Relaxed point defects in Y6MgSi2S14 (P3)

Each is one defect in a periodic cell, named by the atoms that it adds and removes. Nearby atoms may have rearranged, and its site needn't be the most stable one. Unless it was free, the lattice is the bulk crystal's, which may come from another functional.

One S vacancy (Mg3S41Si6Y18, charge +2), relaxed in r2SCAN:
68
Lattice="9.8813 0 -5.6635 -4.9407 8.5575 -5.6635 4.9407 8.5575 5.6635" pbc="T T T"
Mg 4.932 8.572 -9.731
Y 5.452 5.491 -8.462
Y 2.025 9.663 -8.472
Y 7.372 10.553 -8.511
S 4.573 10.827 -8.467
S 3.255 7.182 -8.356
S 6.962 7.816 -8.386
S -0.322 9.465 -6.998
S 8.369 12.646 -6.977
S 6.795 3.577 -6.905
Y 9.446 2.94 -5.736
Y 2.512 6.565 -5.691
Y -2.074 7.418 -5.684
Y 7.817 7.584 -5.743
Y 4.445 11.616 -5.731
S 5.349 6.365 -5.451
S 2.937 9.329 -5.517
S 6.631 9.94 -5.475
Y 7.445 15.147 -5.479
S 10.227 7.688 -4.273
S 3.089 13.549 -4.257
S 1.48 4.44 -4.17
S 0.273 7.598 -4.179
Mg 4.962 8.541 -4.147
S 0.006 11.406 -4.091
S 9.862 11.438 -4.052
S 6.424 12.991 -4.145
S 4.932 2.846 -4.048
Si 4.894 14.248 -3.352
Si -0.062 5.664 -3.336
Si 10.966 6.155 -3.048
Y 2.429 1.914 -2.879
Y 2.015 9.705 -2.906
Y 11.864 9.785 -2.88
Y 0.489 13.978 -2.854
Y 5.283 5.478 -2.812
S 3.215 7.195 -2.813
S 7.035 7.617 -2.819
Y 7.346 10.501 -2.796
S 4.594 10.64 -2.737
S 6.751 3.592 -1.38
S 3.362 4.047 -1.36
S 9.944 5.721 -1.288
S -0.292 9.484 -1.345
S 9.585 9.47 -1.341
S 1.838 12.104 -1.35
S 8.365 12.634 -1.325
S 4.894 14.243 -1.257
S -0.109 5.644 -1.21
Si 4.925 2.853 -0.524
Si 0.012 11.415 -0.484
Si 9.88 11.4 -0.471
Y 2.491 6.626 -0.264
Y 7.84 7.428 -0.088
Y 4.447 11.614 -0.066
S 6.644 9.881 0.137
S 1.695 1.346 0.191
S 5.18 6.407 0.198
S 2.939 9.337 0.195
S 12.799 9.345 0.24
S 0.298 14.988 0.228
S 1.62 4.521 1.414
Mg 4.95 8.563 1.442
S 10.126 7.646 1.518
S 3.066 13.514 1.475
S 6.854 7.745 2.937
S 4.591 10.607 2.949
S 3.003 7.128 3.096

One S vacancy (Mg3S41Si6Y18, charge +1, atomic moments summing to 0.5 μB), relaxed in r2SCAN:
68
Lattice="9.8813 0 -5.6635 -4.9407 8.5575 -5.6635 4.9407 8.5575 5.6635" pbc="T T T"
Mg 4.931 8.579 -9.75
Y 5.448 5.498 -8.47
Y 2.026 9.684 -8.477
Y 7.371 10.533 -8.509
S 3.252 7.193 -8.37
S 6.959 7.807 -8.401
S 4.593 10.801 -8.437
S -0.323 9.476 -6.995
S 8.366 12.631 -6.975
S 6.778 3.583 -6.926
Y 9.384 3.044 -5.658
Y 2.52 6.57 -5.698
Y -2.089 7.449 -5.67
Y 7.826 7.455 -5.702
Y 4.466 11.597 -5.727
S 5.303 6.37 -5.484
S 2.929 9.337 -5.512
S 6.641 9.898 -5.464
Y 7.436 15.162 -5.477
S 10.231 7.699 -4.269
S 3.092 13.542 -4.259
S 1.484 4.443 -4.183
S 0.284 7.607 -4.194
Mg 4.957 8.536 -4.151
S 4.909 2.826 -4.059
S 0.017 11.41 -4.09
S 9.866 11.434 -4.063
S 6.424 12.993 -4.147
Si -0.053 5.673 -3.352
Si 4.891 14.247 -3.353
Si 10.956 6.155 -3.059
Y 5.361 5.449 -2.876
Y 2.022 9.69 -2.9
Y 11.869 9.789 -2.876
Y 2.395 1.933 -2.837
S 3.237 7.181 -2.822
S 7.021 7.638 -2.799
Y 7.354 10.474 -2.823
Y 0.486 13.981 -2.836
S 4.595 10.639 -2.733
S 6.77 3.586 -1.379
S 3.399 4.07 -1.376
S 1.836 12.094 -1.35
S 9.937 5.723 -1.296
S -0.289 9.46 -1.348
S 9.582 9.467 -1.345
S 8.354 12.628 -1.344
S 4.888 14.248 -1.259
S -0.089 5.658 -1.23
Si 4.939 2.865 -0.524
Si 0.011 11.39 -0.495
Si 9.87 11.402 -0.483
Y 2.514 6.615 -0.258
Y 7.83 7.429 -0.084
Y 4.449 11.612 -0.063
S 1.685 1.372 0.2
S 5.19 6.408 0.231
S 2.946 9.334 0.195
S 6.648 9.885 0.162
S 0.288 14.986 0.21
S 12.785 9.363 0.252
S 1.628 4.518 1.411
S 10.116 7.648 1.521
Mg 4.951 8.574 1.462
S 3.069 13.528 1.465
S 4.569 10.629 2.946
S 6.856 7.75 2.954
S 2.998 7.127 3.112

One Y vacancy (Mg3S42Si6Y17, charge -3), relaxed in r2SCAN:
68
Lattice="9.8813 0 -5.6635 -4.9407 8.5575 -5.6635 4.9407 8.5575 5.6635" pbc="T T T"
Mg 5.071 8.664 -9.69
Y 5.435 5.486 -8.541
S 4.478 10.728 -8.501
S 3.267 7.199 -8.383
S 6.957 7.685 -8.393
S 6.746 3.551 -6.999
S -0.273 9.495 -6.982
S 8.339 12.644 -7.029
Y 4.554 11.601 -5.888
Y 7.831 7.511 -5.839
Y 2.54 6.636 -5.707
Y 7.537 15.104 -5.713
Y 9.383 3.04 -5.631
Y -2.063 7.565 -5.643
S 2.976 9.378 -5.451
S 5.237 6.435 -5.421
S 6.618 9.86 -5.352
S 8.02 5.093 -4.26
S 1.538 4.481 -4.202
S 0.322 7.653 -4.223
S 10.142 7.705 -4.213
S 6.481 12.996 -4.23
S 3.152 13.485 -4.24
S 4.909 2.853 -4.063
S 0.1 11.441 -4.066
S 9.858 11.406 -4.079
Mg 4.942 8.57 -4.037
Si 0 5.719 -3.397
Si 9.872 5.745 -3.422
Si 4.956 14.222 -3.391
Y 6.968 1.116 -2.901
Y 5.426 5.499 -2.823
Y 2.007 9.73 -2.832
Y 11.892 9.655 -2.824
Y 7.345 10.484 -2.807
Y 0.458 13.968 -2.82
Y 2.356 1.939 -2.698
S 3.241 7.216 -2.698
S 6.935 7.762 -2.603
S 4.614 10.691 -2.621
S 6.788 3.558 -1.396
S 3.453 4.1 -1.317
S 0.004 5.69 -1.304
S 9.868 5.735 -1.314
S -0.244 9.437 -1.329
S 9.551 9.478 -1.316
S 1.81 12.097 -1.296
S 8.346 12.649 -1.337
S 4.946 14.264 -1.294
Si 4.993 2.881 -0.459
Si -0.078 11.378 -0.535
Si 9.859 11.416 -0.487
S 1.651 1.383 0.03
Y 2.49 6.614 -0.018
Y 7.81 7.421 0.021
Y 4.456 11.587 0.001
S 12.785 9.306 0.148
S 5.237 6.404 0.236
S 2.956 9.336 0.246
S 0.345 15.027 0.202
S 6.653 9.893 0.285
S 1.486 4.521 1.432
S 10.205 7.603 1.44
S 3.131 13.56 1.414
Mg 4.943 8.541 1.601
S 3.247 7.187 2.946
S 6.989 7.725 2.922
S 4.55 10.717 2.929

One Y vacancy (Mg3S42Si6Y17, charge -2, atomic moments summing to 0.7 μB), loosely relaxed in r2SCAN:
68
Lattice="9.8813 0 -5.6635 -4.9407 8.5575 -5.6635 4.9407 8.5575 5.6635" pbc="T T T"
Mg 5.047 8.668 -9.631
Y 5.433 5.481 -8.523
Y 2.013 9.671 -8.538
S 4.465 10.758 -8.514
S 3.259 7.192 -8.395
S 6.973 7.692 -8.433
S 6.744 3.55 -6.994
S -0.304 9.497 -6.963
S 8.381 12.667 -7.007
Y 4.546 11.602 -5.876
Y 7.829 7.517 -5.829
Y 2.545 6.635 -5.713
Y 7.512 15.129 -5.711
Y 9.32 3.086 -5.623
Y -2.015 7.477 -5.639
S 2.961 9.383 -5.45
S 5.244 6.43 -5.43
S 6.616 9.871 -5.372
S 1.548 4.475 -4.204
S 8.015 5.104 -4.25
S 0.335 7.638 -4.213
S 10.15 7.693 -4.213
S 6.478 13.006 -4.23
S 3.145 13.503 -4.235
S 4.919 2.857 -4.063
Mg 4.943 8.573 -4.054
S 0.067 11.431 -4.058
S 9.871 11.409 -4.073
Si 0.013 5.705 -3.385
Si 9.877 5.737 -3.416
Si 4.955 14.23 -3.389
Y 2.392 1.963 -2.769
Y 5.423 5.501 -2.823
Y 2.014 9.73 -2.838
Y 11.896 9.652 -2.815
Y 7.349 10.484 -2.824
Y 0.473 13.969 -2.838
S 3.248 7.216 -2.698
S 6.938 7.765 -2.624
S 4.615 10.694 -2.636
S 6.778 3.564 -1.388
S 3.434 4.09 -1.306
S 0.001 5.694 -1.294
S 9.873 5.729 -1.31
S -0.236 9.437 -1.323
S 9.552 9.473 -1.318
S 1.828 12.104 -1.3
S 8.339 12.645 -1.339
S 4.952 14.257 -1.29
Si 4.987 2.884 -0.452
Si -0.045 11.376 -0.523
Si 9.852 11.412 -0.489
S 1.58 1.328 -0.028
Y 2.495 6.616 -0.024
Y 7.817 7.42 -0.009
Y 4.466 11.589 -0.016
S 5.242 6.411 0.234
S 12.794 9.319 0.163
S 0.356 15.037 0.193
S 2.953 9.35 0.254
S 6.644 9.881 0.264
S 1.492 4.503 1.434
S 10.193 7.615 1.446
S 3.14 13.532 1.436
Mg 4.939 8.542 1.6
S 3.247 7.181 2.943
S 6.974 7.748 2.956
S 4.578 10.7 2.954

One Mg vacancy (Mg2S42Si6Y18, charge -1, atomic moments summing to 0.7 μB), relaxed in r2SCAN:
68
Lattice="9.8813 0 -5.6635 -4.9407 8.5575 -5.6635 4.9407 8.5575 5.6635" pbc="T T T"
Y 5.409 5.543 -8.594
Y 2.115 9.669 -8.575
Y 7.294 10.462 -8.582
S 3.228 7.189 -8.369
S 6.979 7.744 -8.376
S 4.611 10.749 -8.368
S 6.737 3.603 -7.029
S -0.249 9.472 -7.026
S 8.317 12.588 -7.024
Y 2.517 6.603 -5.709
Y 7.842 7.445 -5.72
Y 4.461 11.636 -5.739
Y 7.565 15.212 -5.661
Y 9.391 2.964 -5.65
Y -2.15 7.504 -5.65
S 5.247 6.438 -5.452
S 2.949 9.352 -5.456
S 6.62 9.89 -5.447
S 1.529 4.476 -4.199
S 8.058 5.005 -4.22
S 10.19 7.642 -4.201
S 0.296 7.655 -4.202
S 6.488 13.038 -4.198
S 3.128 13.562 -4.206
S 4.941 2.867 -4.069
Mg 4.94 8.562 -4.087
S 0.011 11.403 -4.071
S 9.864 11.391 -4.072
Si 0.009 5.715 -3.363
Si 9.88 5.707 -3.363
Si 4.956 14.261 -3.36
Y 2.415 1.967 -2.768
Y 5.444 5.489 -2.837
Y 2.024 9.659 -2.839
Y 11.905 9.668 -2.777
Y 7.349 10.529 -2.834
Y 0.494 14.031 -2.769
S 3.255 7.196 -2.696
S 6.959 7.78 -2.693
S 4.603 10.698 -2.689
S 6.791 3.558 -1.35
S -0.329 9.447 -1.355
S 3.462 4.106 -1.335
S 0.011 5.685 -1.269
S 9.89 5.732 -1.268
S 9.531 9.503 -1.332
S 1.815 12.05 -1.339
S 8.341 12.665 -1.347
S 4.921 14.267 -1.266
Si 4.972 2.84 -0.499
Si -0.038 11.382 -0.5
Si 9.869 11.445 -0.498
Y 2.543 6.606 -0.019
Y 7.827 7.46 -0.016
Y 4.447 11.6 -0.017
S 1.739 1.427 0.094
S 12.722 9.368 0.097
S 0.348 14.877 0.098
S 5.266 6.419 0.234
S 2.925 9.341 0.233
S 6.627 9.905 0.235
S 1.529 4.476 1.472
S 10.207 7.638 1.468
S 3.125 13.573 1.452
Mg 4.939 8.555 1.59
S 6.977 7.776 2.947
S 4.589 10.704 2.946
S 3.253 7.178 2.952

One Si vacancy (Mg3S42Si5Y18, charge -4), loosely relaxed in r2SCAN:
68
Lattice="9.8813 0 -5.6635 -4.9407 8.5575 -5.6635 4.9407 8.5575 5.6635" pbc="T T T"
Mg 4.955 8.543 -9.717
S 6.898 7.629 -8.458
Y 2.087 9.639 -8.436
S 3.281 7.187 -8.287
Y 7.53 10.519 -8.277
S 4.64 10.704 -8.338
S 8.17 12.77 -7.069
S 6.759 3.589 -6.953
S -0.308 9.48 -6.987
Y 7.904 7.447 -5.907
Y 7.428 15.105 -5.908
Y 9.391 3.022 -5.658
Y 2.565 6.629 -5.656
Y -2.087 7.403 -5.694
Y 4.51 11.611 -5.694
S 6.632 9.843 -5.519
S 5.25 6.442 -5.353
S 2.903 9.392 -5.388
S 0.291 7.58 -4.267
S 10.118 7.685 -4.256
S 6.532 13.071 -4.258
S 3.174 13.581 -4.268
S 1.515 4.442 -4.236
S 8.027 5.026 -4.235
Mg 4.944 8.581 -4.051
S 9.878 11.411 -4.127
S 4.934 2.853 -4.038
S -0.005 11.411 -4.037
Si -0.021 5.666 -3.42
Si 9.853 5.748 -3.419
Si 4.986 14.27 -3.42
Y 11.78 9.877 -3.004
Y 7.6 10.533 -3.01
Y 10.257 13.826 -3.009
Y 2.357 1.93 -2.77
Y 5.428 5.551 -2.772
S 4.768 10.721 -2.793
S 3.232 7.23 -2.677
S 6.958 7.808 -2.625
Y 1.943 9.827 -2.617
Y 0.394 13.894 -2.618
S -0.325 9.251 -1.407
S 2.028 12.211 -1.408
S 6.761 3.555 -1.324
S 3.415 4.084 -1.323
S 0.011 5.612 -1.323
S 9.792 5.746 -1.323
S 9.602 9.465 -1.291
S 8.328 12.622 -1.292
S 5.013 14.325 -1.324
Si 4.935 2.855 -0.469
Si 9.876 11.411 -0.465
Y 4.415 11.687 -0.248
Y 2.504 6.666 -0.03
Y 7.794 7.471 0.009
S 2.975 9.386 0.145
S 0.262 15.004 0.145
S 1.734 1.346 0.276
S 5.234 6.381 0.276
S 12.829 9.347 0.309
S 6.61 9.886 0.308
S 1.474 4.52 1.396
S 10.218 7.655 1.428
S 3.108 13.486 1.406
Mg 4.916 8.555 1.612
S 3.157 7.33 2.869
S 6.949 7.744 2.983
S 4.578 10.684 3.043

One Si vacancy (Mg3S42Si5Y18, charge -3, atomic moments summing to 0.7 μB), relaxed in r2SCAN:
68
Lattice="9.8813 0 -5.6635 -4.9407 8.5575 -5.6635 4.9407 8.5575 5.6635" pbc="T T T"
Mg 4.947 8.549 -9.727
S 6.906 7.647 -8.454
Y 2.074 9.649 -8.446
S 3.276 7.189 -8.311
Y 7.498 10.492 -8.3
S 4.633 10.702 -8.338
S 6.754 3.583 -6.988
S -0.31 9.482 -6.981
S 8.184 12.772 -7.048
Y 7.896 7.442 -5.879
Y 7.424 15.139 -5.862
Y 9.402 3.025 -5.663
Y 2.561 6.63 -5.664
Y -2.074 7.417 -5.684
Y 4.482 11.606 -5.688
S 6.621 9.855 -5.525
S 5.249 6.438 -5.378
S 2.898 9.381 -5.392
S 10.133 7.675 -4.252
S 6.513 13.068 -4.255
S 1.521 4.444 -4.235
S 8.036 5.018 -4.234
S 0.297 7.592 -4.236
S 9.868 11.427 -4.194
S 3.154 13.575 -4.238
S 4.935 2.854 -4.052
Mg 4.939 8.574 -4.061
S -0.007 11.414 -4.024
Si -0.01 5.665 -3.406
Si 9.857 5.742 -3.404
Si 4.976 14.276 -3.409
Y 11.8 9.843 -3.009
Y 7.549 10.534 -3.008
Y 10.275 13.871 -3
Y 2.37 1.94 -2.784
Y 5.427 5.539 -2.787
S 4.736 10.719 -2.786
S 3.238 7.222 -2.676
S 6.959 7.808 -2.65
Y 1.944 9.788 -2.635
Y 0.449 13.929 -2.645
S -0.335 9.276 -1.372
S 2.008 12.192 -1.372
S 6.759 3.555 -1.319
S 3.417 4.085 -1.317
S 0.012 5.609 -1.307
S 9.797 5.748 -1.307
S 9.6 9.477 -1.33
S 8.335 12.623 -1.323
S 5.01 14.322 -1.313
Si 4.935 2.855 -0.459
Si 9.876 11.414 -0.481
Y 4.429 11.679 -0.221
Y 2.518 6.648 -0.022
Y 7.794 7.466 -0.004
S 2.972 9.374 0.149
S 0.269 15.002 0.142
S 1.727 1.347 0.274
S 5.245 6.386 0.272
S 12.823 9.357 0.287
S 6.616 9.886 0.288
S 1.498 4.51 1.443
S 10.203 7.661 1.431
S 3.115 13.496 1.413
Mg 4.927 8.554 1.607
S 3.175 7.293 2.882
S 6.956 7.754 2.988
S 4.58 10.677 3.029

One interstitial S atom (Mg3S43Si6Y18, charge -2), loosely relaxed in r2SCAN:
70
Lattice="9.8813 0 -5.6635 -4.9407 8.5575 -5.6635 4.9407 8.5575 5.6635" pbc="T T T"
Mg 4.962 8.61 -9.822
S 3.361 7.166 -8.465
S 7.052 7.916 -8.512
Y 2.015 9.516 -8.458
Y 7.326 10.629 -8.522
S 4.543 10.75 -8.454
Y 5.516 5.563 -8.442
S 8.426 12.756 -7.077
S 6.679 3.553 -6.865
S -0.355 9.564 -6.94
Y 4.378 11.65 -5.786
Y 9.309 3.113 -5.694
S 5.432 6.693 -5.72
Y -2.044 7.601 -5.711
Y 7.897 7.608 -5.732
S 6.635 10.045 -5.654
Y 7.548 15.159 -5.7
S 2.915 9.33 -5.556
Y 2.743 6.38 -5.537
S 4.214 4.273 -4.292
S 0.334 7.685 -4.269
Mg 4.97 8.664 -4.251
S 6.483 12.945 -4.32
S 3.115 13.627 -4.287
S 8.048 5.127 -4.194
S 10.259 7.714 -4.245
S 1.302 4.534 -4.14
S 0.053 11.529 -4.079
S 9.946 11.536 -4.14
S 5.416 15.982 -4.076
Si -0.145 5.83 -3.358
Si 9.886 5.805 -3.38
Si 4.973 14.071 -3.352
Y 2.545 2.26 -2.996
Y 7.347 10.643 -2.996
S 7.001 7.984 -2.89
Y 2.044 9.73 -2.915
Y 0.592 14.187 -2.878
S 3.289 7.295 -2.763
Y 11.899 9.737 -2.839
S 4.558 10.769 -2.845
Y 5.566 5.757 -2.644
S 9.483 9.609 -1.642
S 6.73 3.537 -1.479
S 8.323 12.695 -1.524
S -0.282 9.588 -1.396
S 1.876 12.191 -1.416
S -0.058 5.815 -1.27
S 9.903 5.819 -1.288
S 4.95 14.191 -1.269
S 3.416 4.225 -1.222
Si 0.052 11.52 -0.553
Si 4.934 2.941 -0.5
Si 9.716 11.491 -0.331
Y 2.609 6.678 -0.007
Y 4.367 11.696 -0.035
S 5.388 6.588 0.148
Y 8.116 7.853 0.111
S 6.52 10.082 0.085
S 0.376 15.057 0.112
S 1.651 1.462 0.18
S 12.806 9.334 0.167
S 2.91 9.411 0.157
S 9.656 10.048 1.283
S 1.494 4.545 1.438
Mg 4.98 8.7 1.542
S 2.994 13.662 1.457
S 3.315 7.25 2.863
S 7.038 7.951 2.868
S 4.551 10.773 2.939

One interstitial S atom (Mg3S43Si6Y18, charge -1, atomic moments summing to 0.7 μB), relaxed in r2SCAN:
70
Lattice="9.8813 0 -5.6635 -4.9407 8.5575 -5.6635 4.9407 8.5575 5.6635" pbc="T T T"
Mg 4.949 8.608 -9.872
Y 5.493 5.551 -8.557
S 3.295 7.164 -8.56
S 7.067 7.907 -8.591
Y 7.338 10.618 -8.56
Y 2.021 9.571 -8.504
S 4.566 10.735 -8.464
S 6.704 3.579 -6.959
S 8.391 12.708 -7.047
S -0.324 9.48 -6.947
S 5.391 6.861 -6.025
Y 7.931 7.581 -5.802
Y 4.41 11.646 -5.755
Y 9.291 3.123 -5.688
Y -2.007 7.542 -5.702
Y 7.498 15.18 -5.714
Y 2.675 6.466 -5.641
S 6.658 10.013 -5.594
S 2.937 9.336 -5.527
S 4.675 4.882 -4.604
S 0.384 7.638 -4.255
S 6.458 13.008 -4.292
S 3.104 13.624 -4.265
S 1.453 4.453 -4.187
S 8.014 5.139 -4.213
S 10.221 7.717 -4.234
Mg 4.97 8.634 -4.192
S 4.726 2.083 -4.092
S 0.017 11.477 -4.082
S 9.916 11.483 -4.121
Si -0.017 5.742 -3.393
Si 9.863 5.789 -3.397
Si 4.953 14.207 -3.394
Y 7.376 10.618 -2.967
Y 2.059 9.706 -2.895
Y 2.347 2.033 -2.773
S 6.989 7.945 -2.827
Y 11.859 9.717 -2.808
S 4.589 10.758 -2.806
Y 0.534 14.127 -2.814
S 3.322 7.284 -2.73
Y 5.616 5.726 -2.381
S 8.29 12.676 -1.485
S 6.775 3.493 -1.387
S -0.286 9.548 -1.41
S 9.497 9.612 -1.435
S 1.856 12.151 -1.391
S 3.459 4.153 -1.33
S -0.003 5.764 -1.296
S 9.858 5.787 -1.303
S 4.963 14.256 -1.299
Si 4.933 2.87 -0.505
Si 0.027 11.47 -0.542
Si 9.78 11.587 -0.338
Y 4.416 11.663 -0.075
Y 2.548 6.667 -0.035
S 1.657 1.452 0.114
Y 7.952 7.727 0.057
S 12.777 9.368 0.146
S 0.369 15.032 0.087
S 5.318 6.532 0.235
S 2.903 9.396 0.179
S 6.519 9.983 0.185
S 1.49 4.537 1.426
S 3.087 13.617 1.435
S 10.261 7.58 1.49
Mg 4.91 8.655 1.583
S 3.264 7.23 2.897
S 7.001 7.859 2.897
S 4.514 10.762 2.953

One interstitial Y atom (Mg3S42Si6Y19, charge +3), loosely relaxed in r2SCAN:
70
Lattice="9.8813 0 -5.6635 -4.9407 8.5575 -5.6635 4.9407 8.5575 5.6635" pbc="T T T"
Mg 4.941 8.553 -10.115
S 3.261 7.209 -8.419
S 6.951 7.767 -8.415
S 4.618 10.692 -8.41
S 6.773 3.609 -7.038
S -0.261 9.441 -7.037
S 8.307 12.616 -7.037
Y 4.94 8.555 -6.904
Y 9.391 3.105 -5.839
Y -2.006 7.427 -5.835
Y 7.434 15.137 -5.835
Y 2.424 6.521 -5.544
Y 7.963 7.396 -5.54
Y 4.435 11.748 -5.549
S 2.943 9.338 -5.351
S 5.262 6.437 -5.349
S 6.615 9.89 -5.348
S 8.06 4.941 -4.175
S 0.255 7.666 -4.175
S 6.515 13.062 -4.176
S 4.92 2.934 -4.073
S 1.463 4.455 -4.147
S 10.233 7.594 -4.145
S 9.816 11.345 -4.073
S 0.082 11.381 -4.073
S 3.13 13.618 -4.148
Mg 4.94 8.555 -3.726
Si 9.896 5.643 -3.351
Si -0.057 5.725 -3.351
Si 4.988 14.301 -3.352
Y 6.858 1.189 -3.027
Y -2.4 10.578 -3.03
Y 10.362 13.898 -3.037
Y 2.42 1.966 -2.851
Y 0.493 14.034 -2.851
Y 11.908 9.667 -2.849
Y 5.475 5.47 -2.693
S 3.216 7.132 -2.686
S 7.036 7.77 -2.686
Y 2 9.633 -2.692
Y 7.344 10.562 -2.69
S 4.572 10.762 -2.685
S 6.823 3.487 -1.328
S 3.449 4.047 -1.312
S -0.025 5.725 -1.259
S 9.877 5.671 -1.258
S -0.392 9.457 -1.33
S 9.588 9.52 -1.313
S 1.78 12.098 -1.314
S 8.389 12.723 -1.329
S 4.97 14.27 -1.259
Si 4.977 2.806 -0.502
Si -0.058 11.396 -0.502
Si 9.899 11.463 -0.503
Y 2.561 6.567 0
Y 7.854 7.494 0.002
Y 4.402 11.61 -0.004
S 1.711 1.347 0.084
S 12.793 9.368 0.086
S 0.315 14.949 0.082
S 5.299 6.399 0.161
S 2.893 9.325 0.162
S 6.626 9.943 0.16
S 1.515 4.42 1.422
S 10.238 7.656 1.425
S 3.076 13.593 1.423
Mg 4.941 8.557 1.498
S 3.274 7.171 2.874
S 6.977 7.801 2.874
S 4.577 10.697 2.876

One interstitial Y atom (Mg3S42Si6Y19, charge +2, atomic moments summing to 0.6 μB), loosely relaxed in r2SCAN:
70
Lattice="9.8813 0 -5.6635 -4.9407 8.5575 -5.6635 4.9407 8.5575 5.6635" pbc="T T T"
Mg 4.946 8.55 -10.112
S 3.264 7.192 -8.428
S 6.954 7.771 -8.434
S 4.637 10.696 -8.418
S 6.772 3.606 -7.032
S -0.259 9.44 -7.044
S 8.307 12.62 -7.039
Y 4.95 8.546 -6.891
Y 9.372 3.106 -5.822
Y -2.005 7.431 -5.829
Y 7.437 15.132 -5.834
Y 2.44 6.523 -5.553
Y 4.463 11.738 -5.554
Y 7.896 7.407 -5.541
S 5.228 6.415 -5.321
S 2.938 9.338 -5.336
S 6.602 9.913 -5.339
S 8.05 4.95 -4.172
S 10.227 7.607 -4.154
S 0.262 7.662 -4.176
S 6.513 13.066 -4.172
S 3.133 13.617 -4.153
S 4.93 2.923 -4.07
S 1.47 4.456 -4.143
S 0.078 11.376 -4.075
S 9.82 11.362 -4.074
Mg 4.936 8.554 -3.728
Si 9.887 5.659 -3.365
Si 4.989 14.307 -3.357
Si -0.052 5.725 -3.344
Y 6.898 1.167 -3.025
Y -2.41 10.581 -3.032
Y 10.37 13.917 -3.028
Y 11.905 9.663 -2.851
Y 0.496 14.035 -2.855
Y 2.419 1.971 -2.85
Y 5.475 5.467 -2.694
S 3.216 7.138 -2.669
S 7.027 7.768 -2.671
Y 2.001 9.629 -2.692
Y 7.34 10.555 -2.709
S 4.562 10.757 -2.671
S 6.829 3.48 -1.327
S 3.458 4.046 -1.309
S -0.025 5.731 -1.254
S 9.881 5.673 -1.267
S -0.397 9.465 -1.331
S 9.586 9.519 -1.316
S 1.779 12.097 -1.313
S 8.391 12.714 -1.332
S 4.967 14.273 -1.262
Si 4.985 2.8 -0.504
Si -0.061 11.399 -0.502
Si 9.898 11.459 -0.499
Y 2.564 6.559 0.014
Y 7.857 7.493 0.001
Y 4.405 11.61 0.002
S 1.708 1.35 0.074
S 12.8 9.355 0.072
S 0.317 14.95 0.071
S 5.302 6.403 0.158
S 2.898 9.318 0.152
S 6.624 9.944 0.156
S 1.509 4.426 1.423
S 10.236 7.663 1.423
S 3.08 13.593 1.426
Mg 4.943 8.559 1.497
S 3.276 7.171 2.87
S 6.977 7.8 2.874
S 4.572 10.693 2.87

One interstitial Mg atom (Mg4S42Si6Y18, charge +2), loosely relaxed in r2SCAN:
70
Lattice="9.8813 0 -5.6635 -4.9407 8.5575 -5.6635 4.9407 8.5575 5.6635" pbc="T T T"
Mg 4.94 8.554 -9.975
S 3.301 7.263 -8.303
S 6.887 7.778 -8.307
S 4.64 10.627 -8.3
S 6.77 3.578 -7.031
S -0.287 9.459 -7.031
S 8.335 12.629 -7.031
Mg 4.944 8.554 -6.902
Y 9.394 3.086 -5.816
Y -2.026 7.434 -5.81
Y 7.448 15.149 -5.813
Y 2.47 6.568 -5.605
Y 7.896 7.413 -5.605
Y 4.454 11.686 -5.609
S 5.256 6.478 -5.429
S 2.984 9.32 -5.432
S 6.579 9.867 -5.429
S 1.482 4.471 -4.181
S 8.052 4.938 -4.187
S 10.209 7.603 -4.18
S 0.254 7.674 -4.186
S 6.522 13.058 -4.187
S 3.135 13.594 -4.18
S 4.936 2.903 -4.07
S 0.044 11.384 -4.069
S 9.835 11.379 -4.069
Mg 4.942 8.556 -3.847
Si -0.038 5.727 -3.368
Si 9.884 5.658 -3.368
Si 4.982 14.284 -3.368
Y 6.917 1.162 -2.934
Y 2.424 1.971 -2.867
Y 11.9 9.668 -2.867
Y -2.453 10.54 -2.934
Y 0.496 14.028 -2.867
Y 10.355 13.967 -2.937
Y 5.454 5.478 -2.757
Y 2.019 9.65 -2.757
Y 7.35 10.54 -2.754
S 3.228 7.157 -2.7
S 7.011 7.767 -2.701
S 4.589 10.74 -2.697
S 6.795 3.515 -1.327
S 3.43 4.061 -1.326
S -0.021 5.718 -1.273
S 9.88 5.678 -1.273
S -0.352 9.468 -1.33
S 9.586 9.496 -1.327
S 1.802 12.107 -1.327
S 8.377 12.683 -1.328
S 4.963 14.271 -1.273
Si 4.955 2.825 -0.496
Si -0.031 11.406 -0.497
Si 9.894 11.434 -0.498
Y 2.545 6.57 -0.01
Y 7.857 7.476 -0.01
Y 4.416 11.621 -0.014
S 1.697 1.334 0.141
S 12.814 9.361 0.14
S 0.307 14.969 0.141
S 5.286 6.404 0.16
S 2.906 9.331 0.159
S 6.627 9.928 0.159
S 1.506 4.417 1.436
S 10.245 7.649 1.437
S 3.077 13.601 1.436
Mg 4.941 8.556 1.501
S 3.271 7.179 2.889
S 6.973 7.794 2.888
S 4.584 10.693 2.891
